Relaxed structures: P63/mmc Ta2AlC(0001) on F-43m BN(110)

7 cells of Ta2AlC(0001) on 6 of BN(110), with [1-100] along [1-10]; the film is strained by +0.9% and −3.9% in the plane and +1.5% along its normal. The learned potential PET-MAD placed the film on the substrate, for up to three pairs of terminations. DFT then relaxed up to 6 Å on each side of the interface, with the rest of the substrate held and the rest of the film rigid, and the same atoms of each slab alone.

The strained slab of P63/mmc Ta2AlC(0001) alone (14 Al, 14 C and 28 Ta atoms), relaxed in r2SCAN+rVV10:
56
Lattice="-5.1061 0 0 -2.5531 -10.8317 0 0 0 25.6" pbc="T T F"
Ta -3.868 -9.488 6.92
Ta -6.421 -7.941 6.921
Ta -3.868 -6.394 6.921
Ta -1.315 -4.846 6.921
Ta -3.868 -3.299 6.921
Ta -1.315 -1.751 6.921
Ta -3.868 -0.204 6.921
C -5.589 -9.491 8.153
C -3.037 -7.943 8.153
C -5.59 -6.396 8.153
C -3.037 -4.848 8.153
C -5.59 -3.301 8.153
C -3.036 -1.754 8.153
C -0.483 -0.206 8.153
Ta -7.31 -9.495 9.433
Ta -4.757 -7.947 9.433
Ta -2.204 -6.4 9.433
Ta -4.757 -4.852 9.433
Ta -2.204 -3.305 9.433
Ta -4.757 -1.758 9.433
Ta -2.204 -0.21 9.433
Al -3.94 -9.493 11.689
Al -6.493 -7.946 11.689
Al -3.94 -6.398 11.689
Al -1.387 -4.851 11.689
Al -3.94 -3.304 11.689
Al -1.387 -1.756 11.689
Al -3.94 -0.209 11.689
Ta -7.321 -9.491 13.937
Ta -4.768 -7.943 13.937
Ta -2.215 -6.396 13.937
Ta -4.768 -4.848 13.937
Ta -2.215 -3.301 13.937
Ta -4.768 -1.754 13.937
Ta -2.215 -0.206 13.937
C -5.607 -9.493 15.223
C -3.054 -7.945 15.223
C -5.606 -6.398 15.223
C -3.053 -4.851 15.223
C -5.606 -3.303 15.223
C -3.054 -1.756 15.223
C -0.5 -0.208 15.223
Ta -3.891 -9.492 16.495
Ta -6.444 -7.945 16.495
Ta -3.891 -6.397 16.495
Ta -1.338 -4.85 16.495
Ta -3.891 -3.303 16.495
Ta -1.338 -1.755 16.495
Ta -3.891 -0.208 16.495
Al -7.284 -9.494 18.737
Al -4.731 -7.947 18.737
Al -2.178 -6.399 18.737
Al -4.731 -4.852 18.737
Al -2.178 -3.305 18.737
Al -4.731 -1.757 18.737
Al -2.178 -0.21 18.737
